Relaxed structures from a DFT study of Ga on As's site in InGaAs2 (P-4m2)

They can include metastable forms and reference structures, such as a clean host or a free molecule. Learned potentials proposed many of the starting structures, and made any amorphous part.

A periodic cell (107 As, 55 Ga and 54 In atoms), relaxed in HSE06:
216
Lattice="12.459 -12.459 0 12.459 12.459 0 0 0 17.7673" pbc="T T T"
In 8.303 0.006 -0.002
In 12.462 0.006 -0.002
In 8.303 8.3 -0.001
In 12.462 8.3 -0.001
In 8.588 -8.308 0.199
In 12.175 -8.308 0.198
As 8.327 -6.17 1.649
As 12.438 -6.17 1.649
As 16.586 -6.233 1.584
As 4.153 -2.075 1.591
As 8.308 -2.068 1.597
As 12.456 -2.068 1.597
As 16.612 -2.076 1.591
As 20.767 -2.085 1.598
As 4.126 2.082 1.583
As 8.299 2.083 1.59
As 12.466 2.083 1.59
As 16.639 2.082 1.583
As 8.299 6.224 1.591
As 12.466 6.224 1.591
As 16.638 6.226 1.584
As 12.457 10.374 1.598
As 12.436 -10.444 1.651
As 20.788 2.015 1.651
Ga 6.217 2.084 2.946
Ga 14.548 2.084 2.946
Ga 6.218 6.215 2.948
Ga 14.547 6.215 2.948
Ga 6.228 -6.223 2.982
Ga 10.383 -6.181 3.032
Ga 14.537 -6.223 2.982
Ga 6.229 -2.073 2.958
Ga 10.382 -2.064 2.967
Ga 14.536 -2.073 2.958
Ga 18.688 -2.088 2.959
Ga 22.842 2.017 3.037
Ga 2.078 2.064 2.982
Ga 10.382 2.083 2.954
Ga 18.687 2.064 2.982
Ga 10.383 6.215 2.955
Ga 10.382 10.362 2.968
Ga 14.536 10.371 2.959
As 10.382 -8.31 4.34
As 14.528 -8.309 4.334
As 18.681 -4.168 4.319
As 6.232 -4.143 4.337
As 14.533 -4.143 4.337
As 2.073 -0.016 4.337
As 6.222 0.009 4.317
As 10.382 0.014 4.327
As 14.543 0.009 4.317
As 18.692 -0.016 4.337
As 6.223 4.15 4.324
As 10.382 4.15 4.331
As 14.542 4.15 4.324
As 18.696 4.15 4.334
As 10.382 8.286 4.329
As 14.543 8.291 4.319
As 10.382 -4.11 4.379
As 22.841 -0.052 4.383
In 8.31 -8.305 5.934
In 12.455 -8.305 5.934
In 16.609 -8.305 5.922
In 4.153 -4.153 5.921
In 16.612 -4.153 5.921
In 8.294 -4.132 5.948
In 12.471 -4.132 5.948
In 4.153 0.003 5.92
In 8.299 0.017 5.913
In 12.466 0.017 5.913
In 16.612 0.003 5.92
In 8.301 4.154 5.921
In 12.464 4.154 5.921
In 16.615 4.154 5.922
In 8.299 8.292 5.915
In 12.466 8.292 5.915
In 20.752 -0.02 5.951
In 12.472 12.439 5.951
As 12.461 -10.386 7.521
As 8.304 -6.223 7.52
As 12.461 -6.223 7.52
As 16.612 -6.23 7.514
As 4.152 -2.075 7.506
As 16.613 -2.075 7.506
As 20.754 -2.105 7.527
As 8.296 -2.046 7.522
As 12.469 -2.046 7.522
As 4.153 2.078 7.514
As 8.302 2.083 7.52
As 12.463 2.083 7.52
As 16.612 2.078 7.514
As 20.763 2.073 7.521
As 8.302 6.225 7.521
As 12.463 6.225 7.521
As 16.612 6.229 7.514
As 12.469 10.354 7.527
Ga 10.383 -6.227 8.883
Ga 14.538 -6.232 8.883
Ga 6.215 -2.057 8.881
Ga 10.382 -2.053 8.875
Ga 14.55 -2.057 8.881
Ga 18.674 -2.101 8.885
Ga 2.079 2.072 8.884
Ga 6.224 2.078 8.887
Ga 10.382 2.079 8.885
Ga 14.541 2.078 8.887
Ga 18.686 2.072 8.884
Ga 22.841 2.068 8.884
Ga 6.224 6.221 8.888
Ga 10.382 6.22 8.885
Ga 14.541 6.221 8.888
Ga 18.686 6.227 8.883
Ga 10.382 10.354 8.879
Ga 14.55 10.358 8.885
As 10.383 -8.308 10.243
As 6.211 -4.139 10.228
As 10.382 -4.131 10.225
As 14.553 -4.139 10.228
As 2.093 -0.019 10.23
As 18.672 -0.019 10.23
As 22.841 -0.025 10.228
As 14.531 -8.309 10.25
As 18.674 -4.171 10.265
As 6.216 0.012 10.264
As 10.382 0.013 10.26
As 14.549 0.012 10.264
As 18.693 4.15 10.25
As 6.22 4.15 10.259
As 10.382 4.151 10.258
As 14.544 4.15 10.259
As 10.382 8.287 10.261
As 14.55 8.288 10.265
In 8.313 -8.304 11.847
In 12.452 -8.304 11.847
In 8.293 -4.107 11.796
In 12.471 -4.107 11.797
In 8.299 0.021 11.849
In 12.466 0.021 11.849
In 20.753 -0.04 11.801
In 8.3 4.154 11.847
In 12.465 4.154 11.847
In 8.298 8.287 11.849
In 12.467 8.287 11.849
In 12.471 12.419 11.801
In 16.599 -8.305 11.851
In 4.169 -4.163 11.864
In 16.596 -4.163 11.864
In 4.138 0.011 11.862
In 16.627 0.011 11.862
In 16.625 4.154 11.851
As 12.45 -10.431 13.376
As 8.312 -6.173 13.371
As 12.452 -6.173 13.371
As 4.153 -2.076 13.445
As 8.305 -2.059 13.431
As 12.459 -2.059 13.431
As 16.612 -2.076 13.445
As 20.765 -2.091 13.431
As 20.774 2.027 13.376
As 12.459 10.368 13.431
As 16.574 -6.243 13.466
As 4.117 2.091 13.465
As 8.294 2.091 13.454
As 12.471 2.091 13.454
As 16.648 2.091 13.465
As 8.293 6.218 13.455
As 12.471 6.218 13.455
As 16.65 6.216 13.466
Ga 14.465 -10.388 14.802
Ga 6.302 -6.229 14.802
Ga 10.382 -6.151 14.759
Ga 14.463 -6.229 14.802
Ga 18.663 -6.24 14.815
Ga 6.234 -2.075 14.804
Ga 14.531 -2.075 14.804
Ga 18.694 -2.085 14.804
Ga 10.382 -2.034 14.799
Ga 22.841 1.986 14.766
Ga 6.205 2.08 14.815
Ga 10.382 2.09 14.811
Ga 14.56 2.08 14.815
Ga 18.759 2.07 14.801
Ga 10.382 6.208 14.811
Ga 14.561 6.219 14.815
Ga 10.382 10.33 14.799
Ga 14.53 10.374 14.804
Ga 10.383 -8.309 15.848
As 10.383 -4.097 16.145
As 22.842 -0.067 16.147
As 14.262 -8.308 16.196
As 6.244 -4.153 16.172
As 14.521 -4.153 16.172
As 18.682 -4.159 16.177
As 2.062 -0.005 16.172
As 6.223 0 16.176
As 10.382 0.026 16.176
As 14.542 0 16.176
As 18.703 -0.005 16.172
As 10.382 4.15 16.191
As 6.139 4.15 16.194
As 14.626 4.15 16.194
As 18.962 4.151 16.196
As 10.382 8.273 16.177
As 14.542 8.3 16.177
In 16.449 -8.305 17.749
In 16.775 4.154 17.749
In 4.166 -4.151 17.762
In 16.599 -4.151 17.762
In 8.326 -4.135 17.755
In 12.439 -4.135 17.755
In 4.14 -0.001 17.762
In 16.625 -0.001 17.762
In 20.784 -0.019 17.756
In 8.264 4.153 17.76
In 12.5 4.153 17.76
In 12.44 12.44 17.756

A periodic cell (107 As, 55 Ga and 54 In atoms, charge -1, net moment 1 μB), relaxed in HSE06:
216
Lattice="12.459 -12.459 0 12.459 12.459 0 0 0 17.7673" pbc="T T T"
In 20.763 -4.152 0.001
In 8.304 -0.001 0
In 12.461 -0.001 0
In 12.461 8.307 0.001
In 8.475 -8.309 0.077
In 12.291 -8.309 0.076
As 12.46 -10.406 1.632
As 8.305 -6.208 1.628
As 12.46 -6.208 1.628
As 16.601 -6.232 1.591
As 4.153 -2.076 1.593
As 8.307 -2.079 1.592
As 12.458 -2.079 1.592
As 16.612 -2.076 1.593
As 20.765 -2.075 1.594
As 4.142 2.081 1.591
As 8.303 2.079 1.593
As 12.462 2.079 1.593
As 16.623 2.081 1.591
As 20.764 2.053 1.632
As 8.303 6.228 1.594
As 12.462 6.228 1.594
As 16.623 6.227 1.591
As 12.459 10.384 1.594
Ga 6.23 -6.222 2.975
Ga 10.383 -6.208 2.985
Ga 14.535 -6.222 2.975
Ga 6.231 -2.077 2.959
Ga 10.383 -2.075 2.961
Ga 14.534 -2.077 2.959
Ga 18.689 -2.085 2.96
Ga 22.841 2.045 2.989
Ga 2.077 2.061 2.976
Ga 6.223 2.078 2.953
Ga 10.383 2.077 2.958
Ga 14.542 2.078 2.953
Ga 18.688 2.061 2.976
Ga 6.223 6.221 2.954
Ga 10.383 6.222 2.959
Ga 14.542 6.221 2.954
Ga 10.383 10.372 2.963
Ga 14.535 10.374 2.96
As 10.383 -8.309 4.332
As 14.533 -8.309 4.332
As 18.686 -4.162 4.325
As 6.227 -4.145 4.339
As 14.538 -4.145 4.339
As 2.079 -0.015 4.34
As 6.227 0.003 4.323
As 10.383 0.004 4.327
As 14.538 0.003 4.323
As 18.686 -0.015 4.34
As 6.227 4.15 4.327
As 10.383 4.15 4.33
As 14.538 4.15 4.327
As 18.691 4.15 4.332
As 10.383 8.295 4.329
As 14.538 8.297 4.325
As 10.383 -4.136 4.352
As 22.842 -0.026 4.356
In 8.309 -8.305 5.926
In 12.456 -8.305 5.926
In 16.609 -8.305 5.921
In 4.151 -4.151 5.924
In 16.614 -4.151 5.924
In 8.302 -4.144 5.934
In 12.464 -4.144 5.934
In 0.005 -0.008 5.937
In 4.156 0.001 5.923
In 8.304 0.007 5.917
In 12.461 0.007 5.917
In 16.609 0.001 5.923
In 20.76 -0.008 5.937
In 8.303 4.154 5.921
In 12.462 4.154 5.921
In 16.615 4.154 5.921
In 8.304 8.302 5.919
In 12.462 8.302 5.919
As 12.459 -10.382 7.521
As 8.306 -6.227 7.52
As 12.459 -6.227 7.52
As 16.614 -6.229 7.515
As 4.152 -2.075 7.511
As 8.302 -2.062 7.519
As 12.463 -2.062 7.519
As 16.613 -2.075 7.511
As 20.761 -2.088 7.523
As 4.155 2.079 7.515
As 8.305 2.08 7.518
As 12.46 2.08 7.518
As 16.611 2.079 7.515
As 20.765 2.077 7.521
As 8.305 6.229 7.518
As 12.46 6.229 7.518
As 16.61 6.23 7.515
As 12.463 10.371 7.523
Ga 10.383 -10.384 8.893
Ga 10.383 -6.233 8.892
Ga 14.538 -6.234 8.884
Ga 6.221 -2.068 8.879
Ga 10.383 -2.071 8.881
Ga 14.544 -2.068 8.879
Ga 18.68 -2.09 8.882
Ga 2.079 2.075 8.885
Ga 6.227 2.075 8.885
Ga 10.383 2.075 8.885
Ga 14.538 2.075 8.885
Ga 18.686 2.075 8.885
Ga 6.227 6.224 8.886
Ga 10.383 6.225 8.885
Ga 14.538 6.224 8.886
Ga 18.686 6.225 8.884
Ga 10.383 10.372 8.884
Ga 14.544 10.369 8.882
As 6.216 -4.143 10.233
As 10.383 -4.142 10.242
As 14.549 -4.143 10.233
As 2.089 -0.013 10.236
As 18.676 -0.013 10.236
As 22.842 -0.013 10.246
As 10.383 -8.308 10.26
As 14.53 -8.308 10.253
As 18.683 -4.162 10.257
As 6.224 0.004 10.256
As 10.383 0.004 10.255
As 14.541 0.004 10.256
As 6.226 4.151 10.254
As 10.383 4.151 10.254
As 14.54 4.151 10.254
As 18.695 4.151 10.253
As 10.383 8.297 10.257
As 14.541 8.297 10.257
In 16.605 -8.305 11.848
In 8.29 -4.133 11.819
In 12.475 -4.133 11.819
In 0.015 -0.012 11.824
In 8.302 0.008 11.848
In 12.463 0.008 11.848
In 20.751 -0.012 11.824
In 8.303 4.155 11.846
In 12.463 4.155 11.846
In 16.62 4.154 11.848
In 8.302 8.302 11.849
In 12.463 8.302 11.849
In 8.307 -8.303 11.867
In 12.458 -8.303 11.867
In 4.16 -4.157 11.854
In 16.605 -4.157 11.854
In 4.147 0.006 11.854
In 16.618 0.006 11.854
As 12.456 -10.416 13.409
As 8.307 -6.187 13.404
As 12.458 -6.187 13.404
As 4.153 -2.075 13.443
As 8.307 -2.067 13.435
As 12.458 -2.067 13.435
As 16.612 -2.075 13.443
As 20.766 -2.081 13.436
As 20.768 2.043 13.409
As 8.303 2.084 13.444
As 12.462 2.084 13.444
As 8.303 6.226 13.445
As 12.462 6.226 13.445
As 12.458 10.378 13.436
As 16.6 -6.234 13.451
As 4.141 2.083 13.45
As 16.624 2.083 13.45
As 16.624 6.225 13.451
Ga 14.502 -10.375 14.801
Ga 6.264 -6.242 14.8
Ga 10.382 -6.23 14.812
Ga 14.501 -6.242 14.8
Ga 18.68 -6.235 14.809
Ga 6.234 -2.082 14.807
Ga 10.383 -2.051 14.812
Ga 14.531 -2.082 14.807
Ga 18.693 -2.077 14.808
Ga 6.221 2.076 14.809
Ga 10.383 2.085 14.809
Ga 14.544 2.076 14.809
Ga 18.722 2.084 14.801
Ga 22.842 2.067 14.821
Ga 10.383 6.214 14.81
Ga 14.544 6.224 14.809
Ga 10.383 10.349 14.813
Ga 14.531 10.382 14.808
Ga 10.382 -8.306 16.029
As 10.383 -4.118 16.145
As 22.842 -0.044 16.149
As 14.423 -8.308 16.195
As 6.24 -4.159 16.173
As 14.525 -4.159 16.173
As 18.685 -4.156 16.176
As 2.066 0.002 16.173
As 6.226 -0.002 16.175
As 10.383 0.022 16.176
As 14.539 -0.002 16.175
As 18.699 0.002 16.173
As 6.199 4.151 16.183
As 10.383 4.15 16.182
As 14.567 4.151 16.183
As 18.801 4.151 16.196
As 10.383 8.278 16.177
As 14.539 8.303 16.176
In 16.542 -8.305 17.751
In 4.164 -4.154 17.764
In 8.327 -4.159 17.759
In 12.438 -4.159 17.759
In 16.601 -4.153 17.764
In 4.142 0.002 17.764
In 16.623 0.002 17.764
In 20.785 0.005 17.761
In 24.898 0.005 17.761
In 8.29 4.154 17.765
In 12.475 4.153 17.765
In 16.682 4.154 17.751

The perfect supercell (32 As, 16 Ga and 16 In atoms), relaxed in HSE06:
64
Lattice="8.306 -8.306 0 8.306 8.306 0 0 0 11.8449" pbc="T T T"
In 8.306 -8.296 0.001
In 4.153 -4.143 0.001
In 8.306 -4.143 0.001
In 12.459 -4.143 0.001
In 4.153 0.01 0.001
In 8.306 0.01 0.001
In 12.459 0.01 0.001
In 8.306 4.163 0.001
As 8.306 -6.221 1.594
As 4.153 -2.068 1.594
As 8.306 -2.068 1.594
As 12.459 -2.068 1.594
As 4.153 2.085 1.594
As 8.306 2.085 1.594
As 12.459 2.085 1.594
As 8.306 6.238 1.594
Ga 6.229 -2.086 2.961
Ga 10.382 -2.086 2.961
Ga 2.076 2.067 2.961
Ga 6.229 2.067 2.961
Ga 10.382 2.067 2.961
Ga 14.535 2.067 2.961
Ga 6.229 6.22 2.961
Ga 10.382 6.22 2.961
As 6.229 -4.162 4.328
As 10.382 -4.162 4.328
As 2.076 -0.01 4.328
As 6.229 -0.01 4.328
As 10.382 -0.01 4.328
As 14.535 -0.01 4.328
As 6.229 4.143 4.328
As 10.382 4.143 4.328
In 8.306 -8.296 5.923
In 4.153 -4.143 5.923
In 8.306 -4.143 5.923
In 12.459 -4.143 5.923
In 4.153 0.01 5.923
In 8.306 0.01 5.923
In 12.459 0.01 5.923
In 8.306 4.163 5.923
As 8.306 -6.221 7.517
As 4.153 -2.068 7.517
As 8.306 -2.068 7.517
As 12.459 -2.068 7.517
As 4.153 2.085 7.517
As 8.306 2.085 7.517
As 12.459 2.085 7.517
As 8.306 6.238 7.517
Ga 6.229 -2.086 8.884
Ga 10.382 -2.086 8.884
Ga 2.076 2.067 8.884
Ga 6.229 2.067 8.884
Ga 10.382 2.067 8.884
Ga 14.535 2.067 8.884
Ga 6.229 6.22 8.884
Ga 10.382 6.22 8.884
As 6.229 -4.162 10.25
As 10.382 -4.162 10.25
As 2.076 -0.01 10.25
As 6.229 -0.01 10.25
As 10.382 -0.01 10.25
As 14.535 -0.01 10.25
As 6.229 4.143 10.25
As 10.382 4.143 10.25
